Relaxed structures: Sb3Te2S

In Sb3Te2S, one Sb atom in 18 (site 2 of 3) was replaced by Si, P or Bi. All runs used one cell of 36 atoms, in which the atoms and the lattice relaxed.

Sb3Te2S (P-3m1), relaxed in r2SCAN+rVV10:
{"group": "P-3m1", "cell": {"a": 4.179, "c": 23.995}, "sites": [["S", "2d", "1/3", "2/3", 0.2065], ["Sb", "2c", 0, 0, 0.1378], ["Sb", "2d", "1/3", "2/3", 0.4671], ["Sb", "2d", "1/3", "2/3", 0.7252], ["Te", "2c", 0, 0, 0.3473], ["Te", "2d", "1/3", "2/3", 0.9344]]}

Sb3Te2S (P-3m1), relaxed in HSE06+D3(BJ):
{"group": "P-3m1", "cell": {"a": 4.123, "c": 22.682}, "sites": [["S", "2d", "1/3", "2/3", 0.792], ["Sb", "2c", 0, 0, 0.1371], ["Sb", "2d", "1/3", "2/3", 0.2783], ["Sb", "2d", "1/3", "2/3", 0.5346], ["Te", "2c", 0, 0, 0.3543], ["Te", "2d", "1/3", "2/3", 0.0615]]}

Si substituting for Sb (site 2 of 3) in Sb3Te2S (P-3m1), 1 in 18, relaxed in r2SCAN+D3(BJ):
{"group": "P31m", "cell": {"a": 7.206, "c": 23.874}, "sites": [["S", "1a", 0, 0, 0.2067], ["S", "2b", "1/3", "2/3", 0.207], ["S", "3c", 0, 0.718, 0.7886], ["Sb", "1a", 0, 0, 0.4731], ["Sb", "2b", "1/3", "2/3", 0.4695], ["Sb", "2b", "1/3", "2/3", 0.7158], ["Sb", "3c", 0, 0.3328, 0.1374], ["Sb", "3c", 0, 0.335, 0.8599], ["Sb", "3c", 0, 0.6606, 0.5367], ["Sb", "3c", 0, 0.6662, 0.2758], ["Si", "1a", 0, 0, 0.7404], ["Te", "1a", 0, 0, 0.9294], ["Te", "2b", "1/3", "2/3", 0.9347], ["Te", "3c", 0, 0.3135, 0.6536], ["Te", "3c", 0, 0.3327, 0.3488], ["Te", "3c", 0, 0.6672, 0.0647]]}

Si substituting for Sb (site 2 of 3) in Sb3Te2S (P-3m1), 1 in 18, relaxed in rVV10:
{"group": "P31m", "cell": {"a": 7.368, "c": 23.832}, "sites": [["S", "1a", 0, 0, 0.2069], ["S", "2b", "1/3", "2/3", 0.2071], ["S", "3c", 0, 0.711, 0.7901], ["Sb", "1a", 0, 0, 0.4712], ["Sb", "2b", "1/3", "2/3", 0.4685], ["Sb", "2b", "1/3", "2/3", 0.7141], ["Sb", "3c", 0, 0.3333, 0.1351], ["Sb", "3c", 0, 0.3345, 0.8625], ["Sb", "3c", 0, 0.6616, 0.5366], ["Sb", "3c", 0, 0.6665, 0.2773], ["Si", "1a", 0, 0, 0.7407], ["Te", "1a", 0, 0, 0.9345], ["Te", "2b", "1/3", "2/3", 0.938], ["Te", "3c", 0, 0.3191, 0.6493], ["Te", "3c", 0, 0.3325, 0.3518], ["Te", "3c", 0, 0.6672, 0.0612]]}

Si substituting for Sb (site 2 of 3) in Sb3Te2S (P-3m1), 1 in 18, relaxed in r2SCAN+rVV10:
{"group": "P31m", "cell": {"a": 7.216, "c": 23.829}, "sites": [["S", "1a", 0, 0, 0.2068], ["S", "2b", "1/3", "2/3", 0.2071], ["S", "3c", 0, 0.7169, 0.7883], ["Sb", "1a", 0, 0, 0.4729], ["Sb", "2b", "1/3", "2/3", 0.4698], ["Sb", "2b", "1/3", "2/3", 0.7162], ["Sb", "3c", 0, 0.3329, 0.1373], ["Sb", "3c", 0, 0.3349, 0.8596], ["Sb", "3c", 0, 0.6611, 0.5371], ["Sb", "3c", 0, 0.6663, 0.276], ["Si", "1a", 0, 0, 0.7394], ["Te", "1a", 0, 0, 0.9297], ["Te", "2b", "1/3", "2/3", 0.9345], ["Te", "3c", 0, 0.3137, 0.6534], ["Te", "3c", 0, 0.3327, 0.3493], ["Te", "3c", 0, 0.6671, 0.0644]]}

P substituting for Sb (site 2 of 3) in Sb3Te2S (P-3m1), 1 in 18, relaxed in r2SCAN+D3(BJ):
{"group": "P31m", "cell": {"a": 7.196, "c": 24.051}, "sites": [["P", "1a", 0, 0, 0.2927], ["S", "1a", 0, 0, 0.7931], ["S", "2b", "1/3", "2/3", 0.7933], ["S", "3c", 0, 0.3467, 0.2075], ["Sb", "1a", 0, 0, 0.5285], ["Sb", "2b", "1/3", "2/3", 0.2701], ["Sb", "2b", "1/3", "2/3", 0.533], ["Sb", "3c", 0, 0.3334, 0.7248], ["Sb", "3c", 0, 0.3396, 0.4657], ["Sb", "3c", 0, 0.6665, 0.8623], ["Sb", "3c", 0, 0.6702, 0.1388], ["Te", "1a", 0, 0, 0.0639], ["Te", "2b", "1/3", "2/3", 0.0677], ["Te", "3c", 0, 0.3337, 0.9345], ["Te", "3c", 0, 0.667, 0.6522], ["Te", "3c", 0, 0.6888, 0.3455]]}

P substituting for Sb (site 2 of 3) in Sb3Te2S (P-3m1), 1 in 18, relaxed in rVV10:
{"group": "P31m", "cell": {"a": 7.36, "c": 23.925}, "sites": [["P", "1a", 0, 0, 0.7062], ["S", "1a", 0, 0, 0.2068], ["S", "2b", "1/3", "2/3", 0.2068], ["S", "3c", 0, 0.3459, 0.7923], ["Sb", "1a", 0, 0, 0.4708], ["Sb", "2b", "1/3", "2/3", 0.4665], ["Sb", "2b", "1/3", "2/3", 0.7279], ["Sb", "3c", 0, 0.3336, 0.2771], ["Sb", "3c", 0, 0.3394, 0.5352], ["Sb", "3c", 0, 0.6667, 0.1355], ["Sb", "3c", 0, 0.6694, 0.863], ["Te", "1a", 0, 0, 0.939], ["Te", "2b", "1/3", "2/3", 0.9359], ["Te", "3c", 0, 0.3337, 0.0618], ["Te", "3c", 0, 0.6671, 0.3513], ["Te", "3c", 0, 0.6884, 0.6515]]}

P substituting for Sb (site 2 of 3) in Sb3Te2S (P-3m1), 1 in 18, relaxed in r2SCAN+rVV10:
{"group": "P31m", "cell": {"a": 7.201, "c": 24.084}, "sites": [["P", "1a", 0, 0, 0.2922], ["S", "1a", 0, 0, 0.7933], ["S", "2b", "1/3", "2/3", 0.7936], ["S", "3c", 0, 0.3462, 0.2073], ["Sb", "1a", 0, 0, 0.5285], ["Sb", "2b", "1/3", "2/3", 0.2698], ["Sb", "2b", "1/3", "2/3", 0.5329], ["Sb", "3c", 0, 0.3332, 0.7251], ["Sb", "3c", 0, 0.3395, 0.4656], ["Sb", "3c", 0, 0.6664, 0.8626], ["Sb", "3c", 0, 0.6701, 0.1386], ["Te", "1a", 0, 0, 0.0637], ["Te", "2b", "1/3", "2/3", 0.0674], ["Te", "3c", 0, 0.3337, 0.9348], ["Te", "3c", 0, 0.667, 0.6525], ["Te", "3c", 0, 0.6888, 0.3452]]}

P substituting for Sb (site 2 of 3) in Sb3Te2S (P-3m1), 1 in 18, relaxed in HSE06+D3(BJ):
{"group": "P31m", "cell": {"a": 7.102, "c": 22.709}, "sites": [["P", "1a", 0, 0, 0.2943], ["S", "1a", 0, 0, 0.792], ["S", "2b", "1/3", "2/3", 0.7918], ["S", "3c", 0, 0.662, 0.2097], ["Sb", "1a", 0, 0, 0.5295], ["Sb", "2b", "1/3", "2/3", 0.2737], ["Sb", "2b", "1/3", "2/3", 0.5343], ["Sb", "3c", 0, 0.3305, 0.1389], ["Sb", "3c", 0, 0.3329, 0.8633], ["Sb", "3c", 0, 0.6597, 0.4632], ["Sb", "3c", 0, 0.666, 0.7213], ["Te", "1a", 0, 0, 0.0612], ["Te", "2b", "1/3", "2/3", 0.0635], ["Te", "3c", 0, 0.3128, 0.3514], ["Te", "3c", 0, 0.3327, 0.645], ["Te", "3c", 0, 0.6662, 0.9392]]}

Bi substituting for Sb (site 2 of 3) in Sb3Te2S (P-3m1), 1 in 18, relaxed in r2SCAN+D3(BJ):
{"group": "P31m", "cell": {"a": 7.242, "c": 24.008}, "sites": [["Bi", "1a", 0, 0, 0.7262], ["S", "1a", 0, 0, 0.2068], ["S", "2b", "1/3", "2/3", 0.2068], ["S", "3c", 0, 0.6673, 0.7945], ["Sb", "1a", 0, 0, 0.4647], ["Sb", "2b", "1/3", "2/3", 0.4665], ["Sb", "2b", "1/3", "2/3", 0.7239], ["Sb", "3c", 0, 0.3331, 0.8633], ["Sb", "3c", 0, 0.3333, 0.1384], ["Sb", "3c", 0, 0.6667, 0.2749], ["Sb", "3c", 0, 0.6693, 0.5314], ["Te", "1a", 0, 0, 0.9349], ["Te", "2b", "1/3", "2/3", 0.9352], ["Te", "3c", 0, 0.3335, 0.3472], ["Te", "3c", 0, 0.3424, 0.6514], ["Te", "3c", 0, 0.6667, 0.0665]]}

Bi substituting for Sb (site 2 of 3) in Sb3Te2S (P-3m1), 1 in 18, relaxed in rVV10:
{"group": "P31m", "cell": {"a": 7.41, "c": 23.893}, "sites": [["Bi", "1a", 0, 0, 0.7247], ["S", "1a", 0, 0, 0.2066], ["S", "2b", "1/3", "2/3", 0.2066], ["S", "3c", 0, 0.3332, 0.7944], ["Sb", "1a", 0, 0, 0.4646], ["Sb", "2b", "1/3", "2/3", 0.466], ["Sb", "2b", "1/3", "2/3", 0.7222], ["Sb", "3c", 0, 0.3312, 0.5324], ["Sb", "3c", 0, 0.3332, 0.2767], ["Sb", "3c", 0, 0.6667, 0.1361], ["Sb", "3c", 0, 0.6668, 0.8652], ["Te", "1a", 0, 0, 0.9384], ["Te", "2b", "1/3", "2/3", 0.9386], ["Te", "3c", 0, 0.3333, 0.0627], ["Te", "3c", 0, 0.6594, 0.6483], ["Te", "3c", 0, 0.6665, 0.3504]]}

Bi substituting for Sb (site 2 of 3) in Sb3Te2S (P-3m1), 1 in 18, relaxed in r2SCAN+rVV10:
{"group": "P31m", "cell": {"a": 7.251, "c": 24.03}, "sites": [["Bi", "1a", 0, 0, 0.2736], ["S", "1a", 0, 0, 0.7934], ["S", "2b", "1/3", "2/3", 0.7934], ["S", "3c", 0, 0.3327, 0.2053], ["Sb", "1a", 0, 0, 0.5353], ["Sb", "2b", "1/3", "2/3", 0.2758], ["Sb", "2b", "1/3", "2/3", 0.5336], ["Sb", "3c", 0, 0.3307, 0.4686], ["Sb", "3c", 0, 0.3333, 0.7253], ["Sb", "3c", 0, 0.6668, 0.8618], ["Sb", "3c", 0, 0.6669, 0.1365], ["Te", "1a", 0, 0, 0.0648], ["Te", "2b", "1/3", "2/3", 0.0646], ["Te", "3c", 0, 0.3333, 0.9338], ["Te", "3c", 0, 0.6576, 0.3483], ["Te", "3c", 0, 0.6665, 0.653]]}

Bi substituting for Sb (site 2 of 3) in Sb3Te2S (P-3m1), 1 in 18, relaxed in HSE06+D3(BJ):
{"group": "P31m", "cell": {"a": 7.153, "c": 22.721}, "sites": [["Bi", "1a", 0, 0, 0.7227], ["S", "1a", 0, 0, 0.208], ["S", "2b", "1/3", "2/3", 0.208], ["S", "3c", 0, 0.6649, 0.7933], ["Sb", "1a", 0, 0, 0.4632], ["Sb", "2b", "1/3", "2/3", 0.465], ["Sb", "2b", "1/3", "2/3", 0.7209], ["Sb", "3c", 0, 0.3331, 0.8642], ["Sb", "3c", 0, 0.3334, 0.1375], ["Sb", "3c", 0, 0.6669, 0.278], ["Sb", "3c", 0, 0.6694, 0.5332], ["Te", "1a", 0, 0, 0.9395], ["Te", "2b", "1/3", "2/3", 0.9394], ["Te", "3c", 0, 0.3336, 0.3536], ["Te", "3c", 0, 0.3412, 0.6446], ["Te", "3c", 0, 0.6667, 0.0622]]}
